Relaxed point defects in MnIr5 (P2/m)

Each is one defect in a periodic cell, named by the atoms that it adds and removes. Nearby atoms may have rearranged, and its site needn't be the most stable one. Unless it was free, the lattice is the bulk crystal's, which may come from another functional.

Cu in place of one Mn atom (CuIr40Mn7, net moment 4 μB), relaxed in r2SCAN:
48
Lattice="9.3621 0 0.0122 4.6376 -5.4381 6.6337 -9.2753 0 -13.2675" pbc="T T T"
Ir -3.83 -1.354 -11.062
Ir 0.853 -1.357 -11.055
Ir -3.047 -2.721 -8.815
Ir 1.631 -2.71 -8.822
Ir -5.387 -1.357 -8.818
Ir -0.708 -1.357 -8.818
Cu -4.632 -5.435 -6.632
Mn 0.049 -5.435 -6.626
Ir -2.27 -4.076 -6.624
Ir 2.368 -4.076 -6.628
Mn -4.632 -2.742 -6.632
Mn 0.048 -2.727 -6.626
Ir -2.293 -1.359 -6.628
Ir 2.39 -1.359 -6.623
Ir -1.54 -5.435 -4.437
Ir 3.143 -5.435 -4.426
Ir 0.807 -4.078 -4.429
Ir 5.491 -4.075 -4.421
Ir -1.534 -2.71 -4.43
Ir 3.144 -2.721 -4.436
Ir 0.805 -1.357 -4.434
Ir 5.484 -1.357 -4.433
Ir 1.599 -5.435 -2.191
Ir 6.275 -5.435 -2.18
Ir -0.749 -4.076 -2.184
Ir 3.93 -4.075 -2.184
Ir 1.591 -2.712 -2.182
Ir 6.268 -2.723 -2.188
Ir -0.756 -1.357 -2.196
Ir 3.928 -1.354 -2.189
Mn 0.005 -5.435 0.002
Mn 4.686 -5.435 0.008
Ir 2.345 -4.073 0.005
Ir 7.028 -4.073 0.011
Mn 0.006 -2.69 0.002
Mn 4.686 -2.705 0.008
Ir 2.368 -1.356 0.01
Ir 7.005 -1.356 0.006
Ir 3.097 -5.435 2.196
Ir 7.773 -5.435 2.207
Ir 5.443 -4.075 2.2
Ir 10.121 -4.076 2.2
Ir 3.104 -2.723 2.204
Ir 7.781 -2.712 2.197
Ir 6.229 -5.435 4.442
Ir 3.882 -4.075 4.437
Ir 8.565 -4.078 4.445
Ir 10.912 -5.435 4.453

Cu in place of one Ir atom (CuIr39Mn8), relaxed in r2SCAN:
48
Lattice="9.3621 0 0.0122 4.6376 -5.4381 6.6337 -9.2753 0 -13.2675" pbc="T T T"
Mn -9.266 0 -13.263
Ir -3.839 -1.353 -11.072
Ir 0.838 -1.372 -11.06
Ir -1.497 -0.007 -11.074
Ir -3.054 -2.717 -8.823
Ir 1.634 -2.718 -8.815
Ir -5.397 -1.359 -8.83
Ir -0.711 -1.351 -8.825
Mn 0.047 -5.435 -6.629
Ir -2.305 -4.079 -6.615
Ir 2.399 -4.079 -6.616
Mn -4.628 -2.719 -6.629
Mn 0.047 -2.722 -6.629
Ir -2.297 -1.368 -6.626
Ir 2.396 -1.357 -6.633
Mn 0.043 0 -6.627
Ir -1.551 -5.437 -4.441
Ir 0.803 -4.079 -4.439
Cu 5.477 -4.079 -4.403
Ir -1.551 -2.72 -4.441
Ir 3.141 -2.712 -4.44
Ir 0.798 -1.366 -4.439
Ir 5.476 -1.347 -4.426
Ir -1.539 -0.007 -4.44
Ir 3.129 -0.01 -4.434
Ir 1.585 -5.435 -2.189
Ir 6.263 -5.437 -2.182
Ir -0.766 -4.079 -2.202
Ir 3.938 -4.079 -2.177
Ir 1.585 -2.722 -2.189
Ir 6.263 -2.72 -2.182
Ir -0.759 -1.36 -2.196
Ir 3.927 -1.368 -2.192
Ir 1.584 -0.002 -2.189
Ir 6.272 -0.001 -2.181
Mn -0.002 -5.434 -0.002
Ir 2.339 -4.079 -0.004
Ir 7.011 -4.079 0.006
Mn -0.002 -2.723 -0.002
Mn 4.681 -2.719 0.007
Ir 2.341 -1.352 0.008
Ir 7.034 -1.362 0.001
Ir 5.441 -4.079 2.199
Ir 10.122 -4.079 2.208
Ir 3.099 -2.712 2.194
Ir 7.767 -2.709 2.2
Ir 3.88 -4.079 4.441
Ir 8.555 -4.079 4.45

One Mn vacancy (Ir40Mn7, net moment 3.5 μB), relaxed in r2SCAN:
47
Lattice="9.3621 0 0.0122 4.6376 -5.4381 6.6337 -9.2753 0 -13.2675" pbc="T T T"
Ir -3.834 -1.355 -11.064
Ir 0.848 -1.345 -11.064
Ir -6.188 0 -11.075
Ir -1.478 0 -11.089
Ir -3.056 -2.732 -8.812
Ir 1.623 -2.71 -8.823
Ir -5.394 -1.364 -8.819
Ir -0.717 -1.361 -8.818
Ir -3.043 0 -8.83
Ir 1.631 0 -8.812
Ir -2.297 -4.095 -6.618
Ir 2.384 -4.095 -6.638
Mn -4.638 -2.822 -6.634
Mn 0.043 -2.736 -6.628
Ir -2.308 -1.366 -6.631
Ir 2.395 -1.366 -6.624
Mn -4.638 0 -6.634
Mn 0.043 0 -6.628
Ir 0.804 -4.083 -4.431
Ir 5.486 -4.093 -4.43
Ir -1.536 -2.71 -4.432
Ir 3.143 -2.732 -4.443
Ir 0.804 -1.361 -4.438
Ir 5.481 -1.364 -4.436
Ir -1.544 0 -4.443
Ir 3.13 0 -4.426
Ir -0.756 -4.074 -2.186
Ir 3.921 -4.077 -2.184
Ir 1.582 -2.706 -2.178
Ir 6.261 -2.728 -2.189
Ir 3.92 -1.355 -2.191
Ir -0.761 -1.345 -2.191
Ir 1.564 0 -2.167
Ir 6.275 0 -2.181
Ir 2.33 -4.072 0.003
Ir 7.032 -4.072 0.009
Mn 4.681 -2.702 0.006
Mn 0 -2.616 0
Ir 2.341 -1.343 0.016
Ir 7.021 -1.343 -0.004
Mn 4.681 0 0.006
Ir 5.442 -4.077 2.196
Ir 10.118 -4.074 2.198
Ir 3.101 -2.728 2.201
Ir 7.781 -2.706 2.19
Ir 3.876 -4.093 4.442
Ir 8.558 -4.083 4.443

One Ir vacancy (Ir39Mn8), relaxed in r2SCAN:
47
Lattice="9.3621 0 0.0122 4.6376 -5.4381 6.6337 -9.2753 0 -13.2675" pbc="T T T"
Ir 0.835 -1.368 -11.05
Ir -3.845 -1.35 -11.074
Ir -1.489 -0.002 -11.071
Ir -3.058 -2.716 -8.821
Ir 1.636 -2.718 -8.813
Ir -5.4 -1.358 -8.832
Ir -0.713 -1.346 -8.831
Mn 0.054 -5.435 -6.63
Mn 4.752 -5.419 -6.577
Ir -2.288 -4.079 -6.602
Ir 2.42 -4.079 -6.605
Mn 0.054 -2.722 -6.63
Mn 4.752 -2.735 -6.576
Ir -2.3 -1.374 -6.62
Ir 2.399 -1.356 -6.639
Mn 0.041 -0.001 -6.627
Ir -1.589 -5.42 -4.441
Ir 0.8 -4.079 -4.437
Ir -1.589 -2.736 -4.441
Ir 3.149 -2.717 -4.438
Ir 0.792 -1.369 -4.44
Ir 5.472 -1.352 -4.416
Ir -1.538 -0.007 -4.437
Ir 3.121 -0.014 -4.435
Ir 1.579 -5.435 -2.19
Ir 6.248 -5.423 -2.21
Ir -0.78 -4.079 -2.213
Ir 3.954 -4.079 -2.208
Ir 1.58 -2.723 -2.19
Ir 6.248 -2.734 -2.21
Ir -0.762 -1.361 -2.198
Ir 3.925 -1.374 -2.197
Ir 1.58 -0.003 -2.187
Ir 6.274 -0.001 -2.18
Mn 9.358 -5.436 0.01
Ir 2.345 -4.079 -0.01
Ir 7.007 -4.079 0.002
Mn 4.679 -2.718 0.006
Mn 9.358 -2.721 0.01
Ir 7.036 -1.364 -0.004
Ir 2.337 -1.346 0.014
Ir 5.438 -4.079 2.202
Ir 10.119 -4.079 2.206
Ir 3.1 -2.712 2.196
Ir 7.758 -2.706 2.199
Ir 3.879 -4.079 4.448
Ir 8.552 -4.079 4.447
